Relaxed structures from a DFT study of gaseous GaCl2(NEtMe); name: dichloro(ethylmethylamido)gallium

They can include metastable forms and fragments. An ion may have rearranged or come apart. Learned potentials proposed many of the starting structures.

The neutral form of GaCl2(NEtMe) (3 C, 2 Cl, 1 Ga, 8 H and 1 N atoms, singlet), relaxed in ωB97X-D3(BJ):
15
pbc="F F F"
Ga -1.951 0.665 0.674
Cl -2.628 -0.476 2.334
Cl -3.315 1.996 -0.264
C 0.987 -1.635 -0.121
C 0.689 -0.395 0.721
N -0.257 0.527 0.103
C 0.24 1.277 -1.037
H 0.065 -2.208 -0.304
H 1.703 -2.291 0.399
H 1.425 -1.371 -1.097
H 0.287 -0.707 1.698
H 1.63 0.151 0.931
H 0.506 0.623 -1.886
H 1.141 1.857 -0.761
H -0.523 1.987 -1.39

The cation of GaCl2(NEtMe) (3 C, 2 Cl, 1 Ga, 8 H and 1 N atoms, charge +1, doublet), relaxed in ωB97X-D3(BJ):
15
pbc="F F F"
Ga -2.015 0.466 0.6
Cl -2.312 -0.8 2.217
Cl -3.257 1.654 -0.562
C 0.698 -1.713 -0.042
C 0.831 -0.335 0.636
N -0.137 0.576 0.062
C 0.316 1.494 -0.947
H -0.299 -2.15 0.124
H 1.441 -2.389 0.406
H 0.892 -1.645 -1.122
H 0.613 -0.435 1.712
H 1.843 0.074 0.5
H 0.942 0.958 -1.682
H 0.968 2.249 -0.463
H -0.525 1.997 -1.44

The anion of GaCl2(NEtMe) (3 C, 2 Cl, 1 Ga, 8 H and 1 N atoms, charge -1, doublet), relaxed in ωB97X-D3(BJ):
15
pbc="F F F"
Ga 0.393 1.828 -1.455
Cl -1.784 2.208 -2.013
Cl 1.193 3.628 -0.311
C -1.289 -1.278 0.657
C -0.434 -0.778 -0.515
N 0.343 0.399 -0.2
C 1.501 0.139 0.618
H -1.984 -0.485 0.975
H -0.668 -1.554 1.525
H -1.877 -2.167 0.369
H 0.22 -1.614 -0.862
H -1.109 -0.541 -1.354
H 2.081 1.065 0.753
H 2.183 -0.629 0.18
H 1.231 -0.221 1.632
